Relaxed structures from a DFT study of Ni(CH3CH(CH2)NC(CH3)NCH(CH3)CH3) adsorbed on Al/Ni-terminated NiAl(110)

They can include metastable forms and reference structures, such as a clean host or a free molecule. Learned potentials proposed many of the starting structures, and made any amorphous part.

A slab (Al56C8H16N2Ni57), relaxed in rev-vdW-DF2 with the first 56 atoms held:
139
Lattice="14.112 0 0 -4.704 11.6418 0 0 0 25" pbc="T T F"
Ni 0 0 6
Ni 7.056 0 6
Al 4.704 0.832 6
Al 11.76 0.832 6
Ni 2.352 1.663 6
Ni 9.408 1.663 6
Al 0 2.495 6
Al 7.056 2.495 6
Ni 4.704 3.326 6
Ni 11.76 3.326 6
Al 2.352 4.158 6
Al 9.408 4.158 6
Ni 0 4.989 6
Ni 7.056 4.989 6
Al -2.352 5.821 6
Al 4.704 5.821 6
Ni 2.352 6.652 6
Ni 9.408 6.652 6
Al 0 7.484 6
Al 7.056 7.484 6
Ni -2.352 8.316 6
Ni 4.704 8.316 6
Al 2.352 9.147 6
Al 9.408 9.147 6
Ni 0 9.979 6
Ni 7.056 9.979 6
Al -2.352 10.81 6
Al 4.704 10.81 6
Ni 3.528 0 8.037
Ni 10.584 0 8.037
Al 1.176 0.832 8.037
Al 8.232 0.832 8.037
Ni 5.88 1.663 8.037
Ni 12.936 1.663 8.037
Al 3.528 2.495 8.037
Al 10.584 2.495 8.037
Ni 1.176 3.326 8.037
Ni 8.232 3.326 8.037
Al -1.176 4.158 8.037
Al 5.88 4.158 8.037
Ni 3.528 4.989 8.037
Ni 10.584 4.989 8.037
Al 1.176 5.821 8.037
Al 8.232 5.821 8.037
Ni -1.176 6.652 8.037
Ni 5.88 6.652 8.037
Al 3.528 7.484 8.037
Al 10.584 7.484 8.037
Ni 1.176 8.316 8.037
Ni 8.232 8.316 8.037
Al -1.176 9.147 8.037
Al 5.88 9.147 8.037
Ni -3.528 9.979 8.037
Ni 3.528 9.979 8.037
Al 1.176 10.81 8.037
Al 8.232 10.81 8.037
Ni 2.358 1.653 10.038
Al 0.019 2.504 10.032
Ni 11.766 3.329 10.025
Ni -0.006 4.99 10.036
Ni 7.049 4.967 10.04
Ni 2.355 6.647 10.046
Ni 9.438 6.638 10.018
Al 7.09 7.487 10
Ni -2.346 8.321 10.039
Ni -0.001 9.979 10.047
Ni 2.353 11.635 10.031
Al 4.709 0.832 10.076
Al 11.755 0.812 10.092
Ni 9.417 1.64 10.075
Al 7.056 2.488 10.069
Ni 4.711 3.328 10.052
Al 2.346 4.148 10.052
Al 9.406 4.147 10.069
Al -2.342 5.822 10.064
Al 4.698 5.811 10.102
Al -0.003 7.482 10.061
Ni 4.726 8.312 10.11
Al 2.349 9.143 10.059
Al 9.416 9.146 10.053
Ni 7.045 9.96 10.129
Al -2.353 10.813 10.066
Al 4.721 10.803 10.109
Ni 9.384 11.637 10.08
Ni 13 1.755 11.93
Ni 6.066 6.69 11.916
Ni 8.243 8.288 11.937
Ni 5.874 1.683 12.001
Ni 1.168 3.321 11.988
Ni 8.206 3.315 11.997
Ni 3.433 4.913 12.026
Ni 10.605 5.01 11.986
Ni -1.181 6.666 11.995
Ni 1.142 8.318 11.985
Ni -3.535 9.976 11.985
Ni 3.507 9.953 11.98
Ni -1.177 11.632 11.995
Ni 10.576 0.008 12.09
Al 10.581 2.55 12.126
Al 1.187 0.827 12.188
Al 8.203 0.819 12.186
Al 3.517 2.471 12.193
Al -1.176 4.182 12.204
Al 5.847 4.197 12.243
Al 1.14 5.816 12.184
Al 8.285 5.795 12.18
Al 3.458 7.478 12.162
Al 10.587 7.491 12.184
Al -1.188 9.152 12.204
Al 1.177 10.815 12.198
Al 8.231 10.769 12.231
Al 5.834 9.031 12.546
Ni 4.708 6.192 13.672
H 10.846 0.257 13.898
C 7.096 11.28 13.938
H 12.505 0.375 14.359
N 5.897 9.163 14.492
H 8.628 8.997 14.622
H 3.362 4.888 14.945
C 6.844 10.185 14.986
H 1.896 7.009 15.108
N 4.642 7.296 15.192
C 5.181 8.492 15.427
C 8.144 9.527 15.458
H 8.847 10.285 15.84
H 6.4 10.707 15.849
C 3.75 5.142 15.953
H 4.76 4.719 16.059
C 2.327 7.217 16.1
C 3.747 6.654 16.188
H 2.308 8.307 16.241
H 7.952 8.794 16.256
H 4.688 10.203 16.643
H 3.087 4.643 16.677
C 4.988 9.155 16.782
H 1.679 6.756 16.861
H 4.15 6.817 17.201
H 4.214 8.67 17.378
H 5.918 9.148 17.369

A slab (Al56C8H16N2Ni57), relaxed in rev-vdW-DF2 with the first 56 atoms held:
139
Lattice="14.112 0 0 -4.704 11.6418 0 0 0 25" pbc="T T F"
Ni 0 0 6
Ni 7.056 0 6
Al 4.704 0.832 6
Al 11.76 0.832 6
Ni 2.352 1.663 6
Ni 9.408 1.663 6
Al 0 2.495 6
Al 7.056 2.495 6
Ni 4.704 3.326 6
Ni 11.76 3.326 6
Al 2.352 4.158 6
Al 9.408 4.158 6
Ni 0 4.989 6
Ni 7.056 4.989 6
Al -2.352 5.821 6
Al 4.704 5.821 6
Ni 2.352 6.652 6
Ni 9.408 6.652 6
Al 0 7.484 6
Al 7.056 7.484 6
Ni -2.352 8.316 6
Ni 4.704 8.316 6
Al 2.352 9.147 6
Al 9.408 9.147 6
Ni 0 9.979 6
Ni 7.056 9.979 6
Al -2.352 10.81 6
Al 4.704 10.81 6
Ni 3.528 0 8.037
Ni 10.584 0 8.037
Al 1.176 0.832 8.037
Al 8.232 0.832 8.037
Ni 5.88 1.663 8.037
Ni 12.936 1.663 8.037
Al 3.528 2.495 8.037
Al 10.584 2.495 8.037
Ni 1.176 3.326 8.037
Ni 8.232 3.326 8.037
Al -1.176 4.158 8.037
Al 5.88 4.158 8.037
Ni 3.528 4.989 8.037
Ni 10.584 4.989 8.037
Al 1.176 5.821 8.037
Al 8.232 5.821 8.037
Ni -1.176 6.652 8.037
Ni 5.88 6.652 8.037
Al 3.528 7.484 8.037
Al 10.584 7.484 8.037
Ni 1.176 8.316 8.037
Ni 8.232 8.316 8.037
Al -1.176 9.147 8.037
Al 5.88 9.147 8.037
Ni -3.528 9.979 8.037
Ni 3.528 9.979 8.037
Al 1.176 10.81 8.037
Al 8.232 10.81 8.037
Ni 14.104 0.01 10.031
Al 7.089 2.532 10.007
Ni 4.696 3.311 10.048
Ni 11.776 3.32 10.034
Al 9.424 4.171 10.048
Ni 0.005 4.985 10.047
Ni 7.071 5.021 10.026
Ni 2.351 6.644 10.041
Ni 9.406 6.662 10.045
Ni -2.36 8.302 10.043
Ni 4.688 8.321 10.039
Ni -0.009 9.977 10.045
Al -2.37 10.793 10.047
Ni 7.069 0.024 10.126
Al 4.7 0.816 10.116
Al 11.736 0.829 10.095
Ni 2.357 1.649 10.051
Ni 9.397 1.649 10.085
Al 0.017 2.501 10.055
Al 2.357 4.147 10.068
Al 4.704 5.819 10.073
Al 11.761 5.814 10.072
Al -0.007 7.476 10.069
Al 7.053 7.501 10.064
Al 2.335 9.148 10.056
Al 9.398 9.149 10.06
Ni 7.03 10.011 10.069
Al 4.697 10.829 10.114
Ni 6.038 1.809 11.924
Ni 12.978 1.689 11.957
Ni 1.198 3.311 11.999
Ni 8.269 3.342 11.961
Ni 3.531 4.949 11.996
Ni 10.579 4.987 12.001
Ni -1.177 6.63 12
Ni 5.886 6.665 11.993
Ni 1.17 8.286 11.99
Ni 8.234 8.326 11.997
Ni 3.48 9.94 11.98
Ni -3.535 9.957 11.991
Ni -1.298 11.545 12.035
Al 10.592 2.516 12.131
Al 5.873 9.137 12.146
Al 8.252 10.81 12.142
Ni 10.559 0.025 12.166
Al 1.155 0.822 12.209
Al 3.558 2.434 12.199
Al -1.167 4.151 12.206
Al 5.906 4.205 12.167
Al 1.181 5.8 12.201
Al 8.236 5.827 12.202
Al 3.52 7.451 12.184
Al 10.579 7.475 12.199
Al -1.187 9.101 12.208
Al 1.131 10.767 12.186
Al 8.176 0.838 12.594
Ni 4.96 0.8 13.647
C 10.599 0.423 14.169
H 10.919 1.463 14.371
H 4.114 9.793 14.377
N 8.159 0.774 14.528
H 6.738 11.451 14.527
C 9.388 0.139 15.054
H 3.22 1.028 15.143
H 4.223 3.42 15.121
N 5.943 1.226 15.196
C 4.421 10.297 15.311
C 7.248 1.206 15.438
H 5.322 9.797 15.7
H 9.642 0.58 16.033
H 3.601 10.165 16.035
C 3.703 0.902 16.132
C 4.726 3.214 16.079
H 5.657 3.8 16.094
C 4.997 1.715 16.231
H -0.81 11.471 16.283
H 8.773 2.135 16.654
C 7.766 1.718 16.775
H 2.979 1.242 16.887
H 4.075 3.573 16.891
H 5.416 1.522 17.231
H 7.13 2.518 17.163
H 7.812 0.924 17.537

A slab (Al56C8H16N2Ni57), relaxed in rev-vdW-DF2 with the first 56 atoms held:
139
Lattice="14.112 0 0 -4.704 11.6418 0 0 0 25" pbc="T T F"
Ni 0 0 6
Ni 7.056 0 6
Al 4.704 0.832 6
Al 11.76 0.832 6
Ni 2.352 1.663 6
Ni 9.408 1.663 6
Al 0 2.495 6
Al 7.056 2.495 6
Ni 4.704 3.326 6
Ni 11.76 3.326 6
Al 2.352 4.158 6
Al 9.408 4.158 6
Ni 0 4.989 6
Ni 7.056 4.989 6
Al -2.352 5.821 6
Al 4.704 5.821 6
Ni 2.352 6.652 6
Ni 9.408 6.652 6
Al 0 7.484 6
Al 7.056 7.484 6
Ni -2.352 8.316 6
Ni 4.704 8.316 6
Al 2.352 9.147 6
Al 9.408 9.147 6
Ni 0 9.979 6
Ni 7.056 9.979 6
Al -2.352 10.81 6
Al 4.704 10.81 6
Ni 3.528 0 8.037
Ni 10.584 0 8.037
Al 1.176 0.832 8.037
Al 8.232 0.832 8.037
Ni 5.88 1.663 8.037
Ni 12.936 1.663 8.037
Al 3.528 2.495 8.037
Al 10.584 2.495 8.037
Ni 1.176 3.326 8.037
Ni 8.232 3.326 8.037
Al -1.176 4.158 8.037
Al 5.88 4.158 8.037
Ni 3.528 4.989 8.037
Ni 10.584 4.989 8.037
Al 1.176 5.821 8.037
Al 8.232 5.821 8.037
Ni -1.176 6.652 8.037
Ni 5.88 6.652 8.037
Al 3.528 7.484 8.037
Al 10.584 7.484 8.037
Ni 1.176 8.316 8.037
Ni 8.232 8.316 8.037
Al -1.176 9.147 8.037
Al 5.88 9.147 8.037
Ni -3.528 9.979 8.037
Ni 3.528 9.979 8.037
Al 1.176 10.81 8.037
Al 8.232 10.81 8.037
Ni 14.104 0.011 10.032
Al 7.091 2.531 10.008
Ni 4.696 3.31 10.048
Ni 11.777 3.321 10.032
Al 9.426 4.17 10.047
Ni 0.005 4.985 10.047
Ni 7.072 5.021 10.024
Ni 2.35 6.643 10.039
Ni 9.406 6.664 10.045
Ni -2.36 8.303 10.043
Ni 4.687 8.32 10.04
Ni -0.01 9.978 10.044
Al -2.37 10.794 10.05
Ni 7.069 0.024 10.129
Al 4.7 0.816 10.116
Al 11.736 0.828 10.1
Ni 2.355 1.648 10.052
Ni 9.4 1.643 10.091
Al 0.016 2.5 10.059
Al 2.357 4.147 10.067
Al -2.351 5.815 10.071
Al 4.704 5.818 10.072
Al -0.007 7.476 10.069
Al 7.053 7.499 10.063
Al 2.333 9.148 10.055
Al 9.4 9.151 10.06
Ni 7.034 10.008 10.066
Al 4.698 10.826 10.111
Ni 6.038 1.809 11.922
Ni 12.973 1.69 11.966
Ni 1.199 3.313 12
Ni 8.271 3.346 11.963
Ni 3.531 4.947 11.994
Ni 10.58 4.993 11.999
Ni -1.178 6.632 12
Ni 5.886 6.664 11.992
Ni 1.169 8.288 11.989
Ni 8.234 8.328 11.994
Ni 3.477 9.934 11.976
Ni -3.538 9.96 11.992
Ni -1.297 11.548 12.04
Al 10.596 2.522 12.129
Al 5.874 9.133 12.139
Al 8.249 10.814 12.144
Ni 10.549 0.01 12.173
Al 1.154 0.824 12.211
Al 3.558 2.433 12.197
Al -1.167 4.153 12.206
Al 5.908 4.205 12.163
Al 1.181 5.802 12.201
Al 8.236 5.829 12.202
Al 3.518 7.446 12.178
Al 10.579 7.478 12.199
Al -1.188 9.104 12.209
Al 1.126 10.773 12.189
Al 8.184 0.841 12.584
Ni 4.961 0.815 13.655
C 10.585 0.236 14.201
H 3.963 9.723 14.324
H 10.987 1.239 14.425
N 8.159 0.745 14.512
H 6.656 11.176 14.553
C 9.334 0.023 15.05
H 4.339 3.576 15.021
H 3.229 1.25 15.167
N 5.965 1.299 15.179
C 4.261 10.2 15.277
C 7.271 1.24 15.414
H 5.107 9.636 15.7
H 5.823 3.927 15.929
H 9.59 0.429 16.043
C 4.862 3.392 15.972
H 3.4 10.114 15.96
C 3.72 1.144 16.154
C 5.057 1.89 16.196
H 3.855 0.072 16.356
H 8.866 2.084 16.605
C 7.82 1.781 16.726
H 4.257 3.827 16.782
H 3.029 1.56 16.903
H 7.262 2.668 17.043
H 5.48 1.727 17.2
H 7.765 1.042 17.541

A slab (Al56C8H16N2Ni57), relaxed in rev-vdW-DF2 with the first 56 atoms held:
139
Lattice="14.112 0 0 -4.704 11.6418 0 0 0 25" pbc="T T F"
Ni 0 0 6
Ni 7.056 0 6
Al 4.704 0.832 6
Al 11.76 0.832 6
Ni 2.352 1.663 6
Ni 9.408 1.663 6
Al 0 2.495 6
Al 7.056 2.495 6
Ni 4.704 3.326 6
Ni 11.76 3.326 6
Al 2.352 4.158 6
Al 9.408 4.158 6
Ni 0 4.989 6
Ni 7.056 4.989 6
Al -2.352 5.821 6
Al 4.704 5.821 6
Ni 2.352 6.652 6
Ni 9.408 6.652 6
Al 0 7.484 6
Al 7.056 7.484 6
Ni -2.352 8.316 6
Ni 4.704 8.316 6
Al 2.352 9.147 6
Al 9.408 9.147 6
Ni 0 9.979 6
Ni 7.056 9.979 6
Al -2.352 10.81 6
Al 4.704 10.81 6
Ni 3.528 0 8.037
Ni 10.584 0 8.037
Al 1.176 0.832 8.037
Al 8.232 0.832 8.037
Ni 5.88 1.663 8.037
Ni 12.936 1.663 8.037
Al 3.528 2.495 8.037
Al 10.584 2.495 8.037
Ni 1.176 3.326 8.037
Ni 8.232 3.326 8.037
Al -1.176 4.158 8.037
Al 5.88 4.158 8.037
Ni 3.528 4.989 8.037
Ni 10.584 4.989 8.037
Al 1.176 5.821 8.037
Al 8.232 5.821 8.037
Ni -1.176 6.652 8.037
Ni 5.88 6.652 8.037
Al 3.528 7.484 8.037
Al 10.584 7.484 8.037
Ni 1.176 8.316 8.037
Ni 8.232 8.316 8.037
Al -1.176 9.147 8.037
Al 5.88 9.147 8.037
Ni -3.528 9.979 8.037
Ni 3.528 9.979 8.037
Al 1.176 10.81 8.037
Al 8.232 10.81 8.037
Ni 14.107 0.008 10.035
Ni 2.344 1.651 10.05
Al 7.09 2.529 10.013
Ni 4.688 3.306 10.043
Ni 11.764 3.32 10.038
Ni 0.004 4.986 10.049
Ni 7.067 5.021 10.026
Ni 2.342 6.656 10.041
Ni 9.414 6.662 10.048
Ni -2.352 8.301 10.044
Ni 4.696 8.313 10.037
Ni 0 9.969 10.046
Al -2.366 10.792 10.043
Al 4.702 10.811 10.04
Al 4.694 0.809 10.11
Al 11.746 0.833 10.089
Ni 9.399 1.635 10.114
Al -0.001 2.497 10.075
Al 2.351 4.152 10.068
Al 9.424 4.161 10.052
Al 4.694 5.811 10.06
Al 11.761 5.812 10.069
Al -0.004 7.477 10.073
Al 7.068 7.483 10.054
Al 9.411 9.15 10.056
Al 2.366 9.17 10.117
Ni 7.05 9.992 10.059
Ni 7.083 0.021 10.173
Ni 5.976 1.833 11.91
Ni 10.51 0.004 12.039
Ni 12.936 1.666 11.999
Ni 1.191 3.323 12
Ni 8.259 3.367 11.973
Ni 3.526 4.964 11.994
Ni 10.577 4.989 11.998
Ni -1.19 6.623 12.001
Ni 5.877 6.641 11.974
Ni 1.152 8.288 11.999
Ni 8.251 8.329 11.991
Ni -3.528 9.961 11.987
Ni -1.319 11.543 12.041
Al 5.916 9.059 12.1
Ni 3.692 10.027 12.055
Al 8.257 10.814 12.148
Al 1.14 0.831 12.212
Al 3.529 2.445 12.192
Al 10.587 2.515 12.185
Al -1.175 4.146 12.202
Al 5.899 4.209 12.157
Al 1.176 5.808 12.206
Al 8.235 5.837 12.2
Al 3.516 7.466 12.156
Al 10.586 7.476 12.204
Al -1.184 9.104 12.218
Al 1.131 10.787 12.179
Al 8.115 0.908 12.521
Ni 4.876 0.837 13.648
C 4.989 10.485 13.766
H 5.829 11.269 13.784
H 5.535 9.623 14.215
N 7.911 0.438 14.38
H 2.509 9.444 14.703
H 4.679 3.873 14.927
C 4.044 10.978 14.878
N 5.906 1.368 15.154
C 7.182 1.097 15.339
H 3.203 1.815 15.266
C 3.192 9.848 15.464
H 6.255 4.005 15.74
H 4.704 11.343 15.693
H 3.835 9.029 15.826
C 5.22 3.651 15.86
C 3.72 1.652 16.228
C 5.163 2.154 16.169
H 2.592 10.211 16.313
H 3.68 0.579 16.463
H 8.976 1.438 16.491
C 7.891 1.514 16.614
H 4.747 4.228 16.669
H 7.657 2.559 16.855
H 3.159 2.2 17
H 5.614 1.975 17.158
H 7.596 0.9 17.48
